Relaxed structures from a DFT study of interstitial H in amorphous In-Ga-Zn oxide (In:Ga:Zn = 2:2:1)

They can include metastable forms and reference structures, such as a clean host or a free molecule. Learned potentials proposed many of the starting structures, and made any amorphous part.

A periodic cell (Ga28HIn28O98Zn14, charge +1), relaxed in HSE06:
169
Lattice="12.8371 0 0 0 12.8371 0 0 0 12.8371" pbc="T T T"
O 6.53 9.195 0.247
O 6.21 1.448 0.318
O 4.589 11.356 0.288
O 0.35 0.09 0.447
Ga 7.833 0.571 0.433
O 9.271 1.654 0.611
O 2.558 5.011 0.597
Ga 11.584 12.005 0.594
In 5.703 3.485 0.705
O 6.455 6.306 0.735
Ga 11.136 8.801 0.729
Ga 1.26 10.101 0.961
In 8.014 10.445 1.021
Ga 2.595 3.18 1.066
In 1.033 6.394 1.121
O 9.425 5.019 1.194
O 1.984 8.428 1.204
O 12.297 10.244 1.232
O 9.423 8.954 1.313
O 3.279 0.838 1.508
O 12.546 4.717 1.573
O 11.945 7.434 1.685
Ga 7.766 5.564 1.782
In 5.906 7.992 1.932
O 2.177 11.337 1.913
O 7.551 12.308 1.928
Ga 1.443 0.415 1.955
Ga 4.013 11.139 2.049
O 7.197 3.801 2.106
Zn 10.951 5.812 2.057
O 10.589 12.039 2.069
In 9.332 2.994 2.165
O 1.472 2.421 2.378
O 4.249 3.44 2.351
O 11.299 2.492 2.601
O 4.466 9.443 2.692
O 4.355 6.705 2.804
Ga 0.01 3.405 2.904
O 7.266 9.473 2.863
In 4.443 1.316 3.148
O 7.624 6.817 3.098
In 2.815 8.118 3.141
O 1.279 6.659 3.199
Zn 12.127 10.829 3.221
O 0.304 0.046 3.367
Ga 4.222 4.994 3.449
In 9.032 8.36 3.371
In 10.967 0.614 3.469
O 4.793 11.99 3.512
Ga 7.551 0.178 3.644
O 8.994 1.341 3.737
O 6.368 1.676 3.748
O 10.844 9.316 3.729
O 10.486 6.458 3.888
In 12.338 7.78 3.945
O 0.746 9.547 3.884
O 8.809 4.019 4.03
Ga 6.96 3.454 4.082
In 6.011 10.265 4.333
O 5.805 4.84 4.396
O 0.011 4.077 4.605
O 2.932 4.613 4.689
Zn 6.649 6.525 4.824
O 11.286 11.786 4.843
O 3.419 1.209 4.901
Zn 1.294 5.609 4.914
O 7.455 11.672 4.893
Ga 9.778 5.269 5.099
O 5.881 8.227 5.188
O 2.876 8.548 5.172
Ga 10.405 10.162 5.398
In 0.393 0.101 5.474
O 11.288 1.451 5.514
Zn 9.207 2.38 5.495
O 8.967 8.834 5.503
Ga 1.47 9.733 5.554
O 0.386 7.071 5.712
In 2.734 2.925 5.843
O 1.92 11.568 5.814
O 7.172 3.059 5.968
In 3.927 12.371 5.989
Ga 12.218 3.063 6.068
O 8.209 6.003 6.071
Ga 4.4 8.582 6.139
O 0.957 1.972 6.195
O 10.417 3.902 6.161
O 4.701 10.444 6.244
O 11.782 9.432 6.37
Ga 10.568 0.182 6.778
O 8.73 0.932 6.788
Ga 9.117 7.56 6.794
O 9.729 11.276 6.847
O 5.863 0.065 6.888
Ga 6.146 1.836 6.942
O 10.682 6.568 6.958
In 7.703 11.811 7.094
O 4.398 2.431 7.213
O 1.371 9.545 7.405
O 12.407 12.299 7.42
In 7.457 4.519 7.51
In 12.421 7.768 7.474
O 2.535 4.214 7.59
O 12.537 3.867 7.77
O 4.059 8.044 7.863
O 5.582 5.281 7.975
Zn 11.238 10.455 7.951
Zn 1.419 11.503 7.984
O 6.739 10.151 8.053
Ga 4.266 4.028 8.196
In 10.8 4.866 8.232
O 3.38 12.292 8.157
O 10.816 1.281 8.316
O 6.838 2.563 8.516
O 8.709 7.848 8.514
Ga 2.385 8.523 8.537
In 4.747 10.6 8.561
Ga 1.223 3.542 8.737
O 9.032 4.013 8.7
In 8.858 1.71 8.834
O 1.17 7.226 8.876
Zn 5.026 6.834 9.073
O 11.639 8.906 9.139
Ga 11.914 0.152 9.301
Ga 7.506 9.047 9.312
O 8.223 12.373 9.293
In 3.545 1.207 9.37
O 1.542 1.852 9.387
O 10.816 11.486 9.54
O 3.055 9.843 9.611
O 11.476 6.118 9.796
O 0.592 11.806 9.845
O 4.202 3.281 9.874
O 6.325 7.867 10.069
O 1.36 4.649 10.221
Ga 0.414 6.247 10.268
In 10.083 7.823 10.261
O 5.342 0.854 10.532
O 8.78 9.633 10.499
O 5.568 10.788 10.489
Zn 6.733 12.324 10.493
In 6.4 2.662 10.567
Zn 2.304 11.217 10.743
Ga 9.307 11.405 10.667
O 8.375 1.89 10.827
O 4.468 6.126 10.841
In 12.168 10.207 10.795
O 11.755 1.076 10.923
O 2.794 0.178 11.209
O 8.748 6.499 11.274
In 0.909 1.119 11.416
In 3.151 4.579 11.391
In 6.65 6.365 11.498
H 4.363 7.646 11.514
Zn 10.145 1.993 11.678
O 10.921 3.754 11.803
O 6.616 4.247 11.812
O 11.362 8.517 11.797
Zn 9.674 5.066 11.913
O 1.023 6.848 11.868
O 1.249 10.057 11.914
Zn 2.209 8.311 11.967
O 4.089 8.468 12.005
O 10.729 11.275 12.028
Ga 5.238 9.936 12.051
O 8.001 11.92 12.12
In 4.381 0.591 12.512
O 1.292 2.814 12.49
O 3.949 2.877 12.553
Zn 12.514 3.706 12.703

A periodic cell (Ga28HIn28O98Zn14, charge -1), relaxed in r2SCAN:
169
Lattice="12.8371 0 0 0 12.8371 0 0 0 12.8371" pbc="T T T"
O 6.864 9.476 0.139
Ga 7.77 0.638 0.387
O 6.142 1.484 0.358
O 4.662 11.479 0.376
O 0.227 0.115 0.476
O 9.196 1.734 0.555
O 2.543 4.994 0.559
Ga 11.544 11.912 0.584
In 5.687 3.525 0.651
O 6.667 6.612 0.672
Ga 11.177 8.785 0.67
Ga 1.31 9.999 0.854
In 1.049 6.431 1.02
Ga 2.538 3.165 1.059
O 9.334 4.996 1.141
O 9.429 8.856 1.204
In 8.324 10.659 1.192
O 1.994 8.378 1.261
O 12.312 10.231 1.29
O 12.482 4.682 1.433
O 3.192 0.911 1.468
O 11.952 7.395 1.606
In 5.592 8.109 1.693
Ga 7.732 5.639 1.808
Ga 1.398 0.405 1.923
Zn 10.903 5.795 1.882
O 2.137 11.323 1.856
O 10.261 11.988 1.862
O 7.462 12.421 1.919
In 9.305 3.014 2.141
O 7.09 3.901 2.123
Ga 3.969 11.19 2.066
O 4.198 3.441 2.323
O 1.416 2.411 2.395
O 11.258 2.377 2.54
Ga 12.757 3.395 2.796
O 4.283 6.717 2.788
O 4.407 9.509 2.794
O 7.279 9.49 2.801
In 4.368 1.338 3.178
O 1.237 6.562 3.156
O 7.733 6.733 3.238
In 2.709 8.136 3.236
In 9.018 8.334 3.328
Zn 12.364 10.719 3.254
O 0.248 12.79 3.303
In 10.861 0.474 3.374
Ga 4.162 4.998 3.442
O 4.875 12.095 3.382
Ga 7.427 0.247 3.645
O 8.948 1.327 3.708
O 10.882 9.251 3.665
O 6.295 1.759 3.841
O 10.524 6.386 3.801
In 12.32 7.659 3.867
O 0.841 9.414 3.911
O 8.818 4.02 3.961
Ga 6.94 3.533 4.091
In 5.999 10.291 4.265
O 5.746 4.88 4.408
O 12.706 4.081 4.506
O 2.848 4.557 4.637
O 11.321 11.678 4.694
Zn 6.583 6.56 4.801
O 3.332 1.079 4.941
Zn 1.228 5.53 4.87
O 7.451 11.712 4.87
Ga 9.779 5.243 5.037
O 5.914 8.249 5.231
O 2.834 8.445 5.316
In 0.37 0.064 5.434
Zn 9.199 2.351 5.445
Ga 10.495 10.105 5.354
O 11.236 1.367 5.462
O 9.052 8.823 5.491
O 0.39 7.036 5.681
Ga 1.322 9.572 5.709
In 2.756 2.878 5.855
O 7.352 3.114 5.939
O 1.812 11.468 5.93
Ga 12.174 3.025 5.976
O 8.206 5.984 6.041
O 4.756 10.504 6.03
O 0.908 1.961 6.098
O 10.386 3.864 6.132
Ga 4.422 8.666 6.149
In 3.854 12.351 6.245
O 12.009 9.466 6.296
O 4.721 3.105 6.654
Ga 9.127 7.504 6.734
Ga 10.535 0.19 6.811
O 8.715 0.902 6.784
Ga 6.137 1.96 6.806
O 9.755 11.24 6.79
O 5.823 0.193 6.901
O 10.696 6.525 6.885
In 7.648 11.832 7.045
O 12.327 12.286 7.395
In 7.423 4.571 7.525
In 12.453 7.665 7.485
H 3.412 1.323 7.593
O 2.488 4.096 7.646
O 1.454 9.431 7.594
O 12.514 3.799 7.696
Zn 11.274 10.472 7.901
O 4.223 8.251 7.963
O 6.728 10.144 8.005
Zn 1.369 11.386 7.995
Ga 4.275 4.128 8.139
In 10.793 4.8 8.194
O 5.622 5.414 8.158
O 10.788 1.302 8.342
O 3.377 11.79 8.376
O 6.789 2.597 8.463
O 8.76 7.806 8.472
Ga 1.139 3.439 8.742
O 9.003 4.034 8.745
O 1.249 7.005 8.735
Ga 2.464 8.335 8.681
In 8.792 1.718 8.811
In 4.749 10.234 8.802
O 11.668 8.919 9.049
Ga 7.607 9.062 9.171
Ga 11.899 0.146 9.302
O 8.201 12.307 9.256
In 3.456 1.049 9.357
Zn 5.167 6.801 9.436
O 1.392 1.763 9.457
O 10.792 11.458 9.542
O 11.607 6.166 9.593
O 4.222 3.335 9.813
O 0.591 11.794 9.785
O 3.078 9.365 10.097
In 10.251 7.729 10.179
O 6.365 8.095 10.158
O 1.129 4.495 10.277
Ga 0.508 6.24 10.253
O 5.298 0.905 10.53
In 6.319 2.764 10.522
O 3.708 6.325 10.547
O 8.77 9.542 10.539
Zn 6.721 12.418 10.462
O 5.499 10.909 10.592
Zn 2.331 11.099 10.719
Ga 9.287 11.374 10.686
O 8.282 1.846 10.796
In 12.201 10.191 10.769
O 11.67 0.99 10.968
O 2.752 0.106 11.213
In 2.999 4.517 11.317
O 8.964 6.563 11.322
In 0.852 1.07 11.458
Zn 10.088 1.974 11.624
O 10.677 3.813 11.673
Zn 2.993 7.824 11.676
O 11.46 8.46 11.748
O 1.191 6.951 11.778
O 6.907 4.199 11.887
Zn 8.962 4.703 11.872
In 7.487 7.789 11.94
O 1.134 10.212 11.912
O 10.685 11.113 12.048
O 8.041 12.005 12.083
Ga 5.285 10.071 12.177
In 4.346 0.627 12.496
O 1.174 2.817 12.505
O 3.911 2.904 12.492
Zn 12.339 3.731 12.495
O 4.438 8.548 12.703

A periodic cell (Ga28HIn28O98Zn14, charge -1), relaxed in HSE06:
169
Lattice="12.8371 0 0 0 12.8371 0 0 0 12.8371" pbc="T T T"
O 6.127 1.473 0.32
O 6.784 9.494 0.272
O 4.618 11.475 0.33
Ga 7.763 0.65 0.385
O 0.243 0.099 0.464
O 9.162 1.771 0.563
O 2.517 4.985 0.556
Ga 11.163 8.77 0.637
Ga 11.56 11.903 0.57
In 5.681 3.492 0.658
O 6.697 6.654 0.66
Ga 1.3 9.979 0.839
In 1.044 6.431 1.018
Ga 2.525 3.164 1.062
O 9.388 8.839 1.098
O 9.311 5 1.171
O 1.99 8.367 1.279
O 12.303 10.214 1.268
In 8.336 10.704 1.251
O 12.479 4.679 1.438
O 3.192 0.883 1.483
In 5.31 7.949 1.485
O 11.939 7.391 1.582
Ga 7.709 5.66 1.825
O 2.136 11.289 1.843
O 10.279 12.003 1.845
Ga 1.399 0.383 1.916
Zn 10.9 5.79 1.887
O 7.471 12.481 1.934
Ga 3.971 11.147 2.028
O 7.051 3.935 2.126
In 9.291 3.02 2.156
O 4.183 3.418 2.327
O 1.398 2.393 2.365
O 11.24 2.376 2.543
O 4.179 6.658 2.735
O 4.46 9.453 2.712
Ga 12.748 3.378 2.783
O 7.559 9.728 2.954
In 4.375 1.296 3.175
O 1.21 6.568 3.152
O 7.772 6.754 3.248
Zn 12.357 10.713 3.234
In 2.674 8.138 3.251
In 9.042 8.345 3.33
O 4.865 12.056 3.334
O 0.25 12.785 3.3
In 10.858 0.475 3.369
Ga 4.141 4.958 3.449
O 10.894 9.234 3.646
Ga 7.44 0.276 3.665
O 8.964 1.34 3.728
O 6.29 1.777 3.809
O 10.542 6.368 3.809
In 12.315 7.656 3.87
O 0.834 9.413 3.905
O 8.78 4.023 3.958
Ga 6.911 3.543 4.098
In 6.04 10.31 4.219
O 5.735 4.912 4.398
O 12.714 4.055 4.489
O 2.841 4.538 4.656
O 11.309 11.672 4.663
Zn 6.605 6.586 4.79
Zn 1.21 5.511 4.851
O 7.377 11.803 4.933
O 3.414 1.093 4.974
Ga 9.751 5.238 5.018
O 5.909 8.275 5.173
O 2.848 8.493 5.291
Ga 10.494 10.107 5.342
In 0.353 0.06 5.431
O 11.248 1.352 5.473
Zn 9.186 2.358 5.466
O 9.1 8.8 5.509
O 0.389 7.031 5.667
Ga 1.334 9.612 5.685
In 2.781 2.87 5.881
O 7.329 3.118 5.948
O 1.817 11.492 5.916
Ga 12.187 3.009 5.957
O 4.783 10.54 5.966
O 0.931 1.952 6.058
O 10.4 3.872 6.097
O 8.219 5.986 6.064
Ga 4.445 8.717 6.114
O 12.005 9.48 6.278
In 3.881 12.355 6.263
O 4.733 3.129 6.695
Ga 10.53 0.194 6.824
O 8.716 0.919 6.813
Ga 9.147 7.503 6.764
O 9.748 11.258 6.771
Ga 6.132 1.969 6.853
O 10.718 6.543 6.928
O 5.817 0.208 6.987
In 7.641 11.841 7.074
O 12.322 12.284 7.387
In 7.425 4.566 7.537
In 12.471 7.697 7.456
H 3.414 1.334 7.61
O 1.435 9.435 7.557
O 12.516 3.763 7.683
O 2.5 4.089 7.659
O 4.226 8.316 7.912
Zn 11.259 10.47 7.887
O 6.735 10.132 8.04
Zn 1.366 11.392 7.98
Ga 4.279 4.139 8.181
In 10.818 4.797 8.162
O 5.657 5.397 8.255
O 10.785 1.28 8.362
O 3.381 11.785 8.362
O 6.805 2.613 8.49
O 8.762 7.821 8.496
Ga 2.481 8.345 8.607
Ga 1.144 3.426 8.734
O 9.034 4.026 8.697
O 1.249 7.032 8.725
In 8.803 1.73 8.818
In 4.747 10.237 8.798
O 11.661 8.905 9.03
Ga 7.589 9.043 9.226
Ga 11.885 0.121 9.316
O 8.21 12.298 9.273
In 3.457 1.054 9.365
O 1.401 1.761 9.461
O 10.782 11.436 9.536
O 11.611 6.122 9.602
Zn 5.311 6.694 9.669
O 4.214 3.313 9.835
O 0.576 11.771 9.773
O 3.049 9.367 10.046
Ga 0.513 6.23 10.225
In 10.275 7.689 10.151
O 1.144 4.495 10.254
O 6.445 8.062 10.295
O 5.287 0.892 10.534
In 6.319 2.739 10.536
Zn 6.723 12.415 10.465
O 3.717 6.271 10.574
O 8.757 9.542 10.593
O 5.538 10.874 10.573
In 12.194 10.175 10.75
Zn 2.305 11.097 10.716
Ga 9.288 11.371 10.698
O 8.284 1.836 10.79
O 11.675 0.985 10.971
O 2.737 0.109 11.205
In 2.977 4.484 11.33
O 9.007 6.595 11.369
In 0.848 1.082 11.453
Zn 10.082 1.981 11.635
Zn 2.917 7.831 11.552
O 10.66 3.813 11.701
O 11.451 8.463 11.716
O 1.162 6.93 11.769
O 6.874 4.177 11.893
Zn 8.958 4.735 11.906
O 1.125 10.174 11.897
O 10.71 11.128 12.025
In 7.701 7.951 12.083
O 8.051 12.001 12.108
Ga 5.297 10.076 12.165
In 4.321 0.625 12.496
O 1.168 2.823 12.487
O 3.894 2.893 12.514
Zn 12.33 3.741 12.505
O 4.337 8.584 12.587

A periodic cell (Ga28HIn28O98Zn14, charge -1), relaxed in r2SCAN:
169
Lattice="12.8371 0 0 0 12.8371 0 0 0 12.8371" pbc="T T T"
O 6.206 1.66 0.14
O 6.802 9.524 0.097
Ga 7.78 0.704 0.311
O 0.26 0.034 0.414
O 4.705 11.513 0.372
O 9.261 1.712 0.576
In 5.581 3.734 0.57
O 2.384 4.981 0.567
Ga 11.539 11.895 0.581
O 6.777 6.746 0.726
Ga 11.142 8.753 0.656
Ga 1.293 9.941 0.802
Ga 2.393 3.181 1.004
In 0.954 6.424 1.038
O 9.379 8.885 1.137
O 9.335 4.949 1.195
O 1.969 8.323 1.241
O 12.297 10.194 1.248
In 8.259 10.706 1.153
O 12.463 4.628 1.502
O 3.288 0.579 1.626
O 11.887 7.36 1.611
In 5.508 8.168 1.585
Ga 7.73 5.64 1.82
O 10.223 11.951 1.833
Ga 1.395 0.307 1.89
O 2.077 11.216 1.861
O 7.36 12.483 1.851
Zn 10.89 5.73 1.964
O 7.026 3.925 2.125
Ga 3.924 11.325 2.077
In 9.253 2.989 2.176
O 4.126 3.479 2.34
O 1.439 2.305 2.373
O 11.221 2.353 2.59
O 4.391 9.563 2.747
Ga 12.763 3.302 2.818
O 4.271 6.734 2.755
O 7.262 9.495 2.765
In 4.31 1.473 3.184
O 1.226 6.541 3.173
In 2.693 8.145 3.208
Zn 12.378 10.672 3.222
O 7.868 6.643 3.321
In 8.981 8.359 3.282
O 0.22 12.757 3.265
In 10.833 0.427 3.357
Ga 4.131 5.024 3.438
Ga 7.393 0.224 3.612
O 10.869 9.189 3.637
O 4.719 12.055 3.638
O 8.925 1.271 3.717
O 6.276 1.742 3.753
O 10.597 6.265 3.863
In 12.309 7.614 3.915
O 0.824 9.366 3.911
Ga 6.856 3.514 4.084
O 8.744 3.921 4.074
In 5.97 10.225 4.255
O 5.692 4.88 4.449
O 12.807 3.961 4.542
O 2.905 4.584 4.742
O 11.317 11.618 4.651
Zn 6.614 6.532 4.794
O 7.429 11.662 4.815
Zn 1.231 5.497 4.874
O 3.413 1.263 5.005
Ga 9.762 5.202 5.089
O 5.901 8.222 5.187
O 2.845 8.436 5.282
Ga 10.501 10.055 5.331
In 0.37 0.045 5.394
O 11.287 1.309 5.431
Zn 9.114 2.338 5.445
O 9.043 8.794 5.477
O 0.396 6.98 5.712
Ga 1.355 9.589 5.69
O 1.868 11.48 5.768
In 3.925 12.294 5.894
In 2.703 2.937 5.976
Ga 12.185 2.964 6.017
O 7.067 3.073 5.997
O 8.184 5.939 6.093
O 0.929 1.9 6.195
O 10.392 3.79 6.151
Ga 4.419 8.563 6.155
O 4.744 10.418 6.199
O 12.013 9.409 6.273
Ga 9.118 7.484 6.737
Ga 10.554 0.165 6.764
O 8.729 0.902 6.754
O 9.787 11.23 6.754
O 5.851 0.073 6.852
O 10.674 6.475 6.869
Ga 6.079 1.844 7.001
In 7.698 11.788 6.998
O 4.342 2.422 7.44
O 12.386 12.24 7.361
In 12.441 7.62 7.493
In 7.42 4.516 7.571
O 1.544 9.543 7.554
O 12.558 3.797 7.72
O 2.528 4.255 7.684
Zn 11.343 10.462 7.86
O 4.262 8.203 7.957
O 6.777 10.132 7.982
Zn 1.464 11.502 7.96
O 5.594 5.359 8.13
O 3.394 12.183 8.146
In 10.816 4.774 8.21
O 10.835 1.282 8.272
Ga 4.25 4.126 8.347
O 8.808 7.848 8.472
O 6.853 2.547 8.553
In 4.739 10.453 8.563
O 9.034 3.99 8.744
O 1.264 7.103 8.74
Ga 2.513 8.397 8.663
In 8.854 1.674 8.812
Ga 1.195 3.529 8.788
O 11.716 8.931 9.036
Ga 7.598 9.058 9.192
O 8.241 12.3 9.214
Ga 11.911 0.127 9.269
In 3.599 1.168 9.326
O 1.603 1.833 9.37
Zn 5.153 6.88 9.393
O 11.677 6.185 9.528
O 10.814 11.449 9.489
O 0.624 11.853 9.791
O 3.158 9.632 9.876
O 4.303 3.433 10.042
Ga 0.575 6.256 10.239
In 10.301 7.744 10.153
O 6.461 8.008 10.191
O 1.248 4.537 10.33
O 3.59 6.509 10.419
Zn 6.755 12.387 10.421
O 5.359 0.907 10.48
O 5.522 10.905 10.466
O 8.779 9.56 10.551
In 6.48 2.707 10.662
In 12.245 10.208 10.746
Zn 2.358 11.163 10.736
Ga 9.315 11.385 10.656
O 8.402 1.735 10.815
O 11.743 1.07 10.873
O 2.806 0.131 11.193
In 0.912 1.076 11.389
In 3.171 4.686 11.424
O 9.096 6.617 11.39
Zn 10.166 1.994 11.642
O 10.696 3.852 11.607
Zn 2.886 7.881 11.717
O 11.471 8.506 11.734
O 1.139 6.986 11.799
O 1.226 10.079 11.838
O 7.12 4.217 11.873
Zn 9.009 4.734 11.875
In 7.628 7.871 11.977
O 10.734 11.187 11.976
Ga 5.256 10.126 12.079
O 8.051 12.011 12.068
In 4.372 0.665 12.512
Zn 12.28 3.746 12.533
O 1.016 2.748 12.551
O 3.731 2.713 12.605
H 4.786 5.162 12.614
O 4.353 8.641 12.632

A periodic cell (Ga28HIn28O98Zn14, charge -1), relaxed in HSE06:
169
Lattice="12.8371 0 0 0 12.8371 0 0 0 12.8371" pbc="T T T"
O 6.802 9.509 0.077
O 6.19 1.64 0.157
Ga 7.767 0.695 0.331
O 0.267 0.041 0.419
O 4.7 11.519 0.375
O 9.229 1.723 0.583
In 5.586 3.716 0.574
O 2.374 4.982 0.559
Ga 11.55 11.896 0.575
O 6.788 6.762 0.737
Ga 11.14 8.754 0.671
Ga 1.288 9.94 0.798
Ga 2.382 3.185 0.998
In 0.944 6.422 1.047
In 8.239 10.695 1.134
O 9.336 4.949 1.216
O 1.964 8.32 1.235
O 9.392 8.928 1.174
O 12.299 10.194 1.25
O 12.466 4.628 1.513
O 3.29 0.572 1.645
O 11.886 7.36 1.614
In 5.502 8.167 1.573
Ga 7.732 5.644 1.826
O 10.253 11.974 1.833
Ga 1.393 0.3 1.898
O 2.078 11.213 1.851
O 7.379 12.465 1.862
Zn 10.895 5.733 1.987
O 7.023 3.936 2.122
Ga 3.918 11.323 2.077
In 9.254 2.988 2.176
O 1.429 2.304 2.352
O 4.131 3.473 2.353
O 11.213 2.36 2.605
O 4.274 6.726 2.743
O 4.392 9.556 2.727
Ga 12.762 3.297 2.82
O 7.246 9.502 2.755
In 4.321 1.473 3.179
O 1.22 6.56 3.173
In 2.704 8.126 3.184
Zn 12.346 10.659 3.227
O 7.912 6.65 3.319
In 8.964 8.394 3.281
O 0.224 12.761 3.281
In 10.841 0.43 3.358
Ga 4.146 5.019 3.442
Ga 7.406 0.22 3.616
O 4.71 12.037 3.642
O 8.935 1.263 3.723
O 6.287 1.738 3.727
O 10.863 9.17 3.655
O 10.639 6.236 3.886
In 12.31 7.621 3.949
O 0.818 9.374 3.929
Ga 6.853 3.508 4.08
O 8.736 3.907 4.069
In 5.961 10.232 4.241
O 5.716 4.896 4.435
O 0.001 3.943 4.541
O 11.297 11.614 4.646
O 2.923 4.585 4.752
Zn 6.648 6.546 4.787
O 7.401 11.665 4.821
Zn 1.24 5.498 4.865
O 3.483 1.289 5.019
Ga 9.754 5.185 5.072
O 5.917 8.238 5.177
O 2.899 8.457 5.237
Ga 10.468 10.06 5.337
In 0.357 0.037 5.399
O 11.291 1.304 5.443
Zn 9.129 2.332 5.445
O 9.017 8.79 5.467
Ga 1.467 9.629 5.64
O 0.415 6.983 5.718
O 1.897 11.513 5.75
In 3.948 12.313 5.899
In 2.71 2.935 5.971
Ga 12.199 2.958 6.012
O 7.05 3.075 5.996
O 10.412 3.794 6.128
O 8.212 5.937 6.098
O 0.947 1.891 6.168
Ga 4.449 8.569 6.157
O 4.732 10.426 6.215
O 11.903 9.379 6.307
Ga 9.149 7.488 6.732
O 9.759 11.249 6.747
Ga 10.552 0.16 6.773
O 8.727 0.914 6.765
O 5.861 0.08 6.862
O 10.701 6.492 6.903
Ga 6.079 1.85 7.014
In 7.692 11.798 7.003
O 12.381 12.231 7.345
O 4.343 2.411 7.457
In 12.454 7.657 7.478
O 1.514 9.542 7.492
In 7.426 4.51 7.56
O 12.555 3.771 7.725
O 2.538 4.236 7.678
O 4.239 8.179 7.938
Zn 11.313 10.447 7.87
Zn 1.458 11.506 7.948
O 6.766 10.151 7.993
O 5.601 5.335 8.127
O 3.396 12.206 8.139
In 10.835 4.787 8.195
O 10.826 1.252 8.288
Ga 4.256 4.109 8.351
O 8.827 7.876 8.458
O 6.859 2.556 8.556
Ga 2.497 8.43 8.621
In 4.738 10.485 8.56
O 9.054 3.986 8.691
In 8.857 1.678 8.806
Ga 1.202 3.528 8.784
O 1.252 7.141 8.755
O 11.725 8.919 9.065
Ga 7.6 9.061 9.177
O 8.236 12.298 9.225
Ga 11.9 0.105 9.283
In 3.595 1.167 9.335
O 1.616 1.843 9.384
Zn 5.132 6.869 9.373
O 10.805 11.434 9.489
O 11.668 6.158 9.567
O 3.138 9.69 9.794
O 0.609 11.836 9.771
O 4.305 3.431 10.048
Ga 0.575 6.261 10.239
In 10.304 7.732 10.157
O 6.459 7.994 10.153
O 1.271 4.554 10.307
Zn 6.75 12.387 10.429
O 5.349 0.914 10.488
O 3.614 6.479 10.461
O 8.761 9.561 10.547
O 5.508 10.908 10.471
In 6.483 2.698 10.656
Zn 2.329 11.171 10.732
Ga 9.306 11.375 10.655
O 8.401 1.736 10.795
In 12.23 10.195 10.752
O 11.752 1.061 10.877
O 2.793 0.14 11.2
In 0.91 1.091 11.393
In 3.17 4.658 11.427
O 9.068 6.624 11.375
Zn 10.154 1.984 11.644
O 10.68 3.835 11.641
O 11.436 8.516 11.746
O 1.122 6.976 11.811
Zn 2.898 7.812 11.761
O 1.206 10.091 11.838
O 7.112 4.191 11.872
Zn 9.005 4.742 11.885
In 7.578 7.847 11.938
O 10.742 11.208 11.965
Ga 5.253 10.137 12.086
O 8.05 12.011 12.08
In 4.358 0.666 12.517
O 1.014 2.762 12.534
O 3.725 2.705 12.618
Zn 12.271 3.754 12.552
O 4.355 8.646 12.628
H 4.787 5.148 12.662
